Relaxed crystal structures

Ba5Nb4O15 (P-3m1), relaxed in HSEsol:
{"group": "P-3m1", "cell": {"a": 5.741, "c": 11.686}, "sites": [["Ba", "1a", 0, 0, 0], ["Ba", "2d", "1/3", "2/3", 0.209], ["Ba", "2d", "1/3", "2/3", 0.5697], ["Nb", "2c", 0, 0, 0.3164], ["Nb", "2d", "1/3", "2/3", 0.895], ["O", "3e", 0.5, 0, 0], ["O", "6i", 0.1639, 0.8361, 0.3868], ["O", "6i", 0.1692, 0.8308, 0.8084]]}
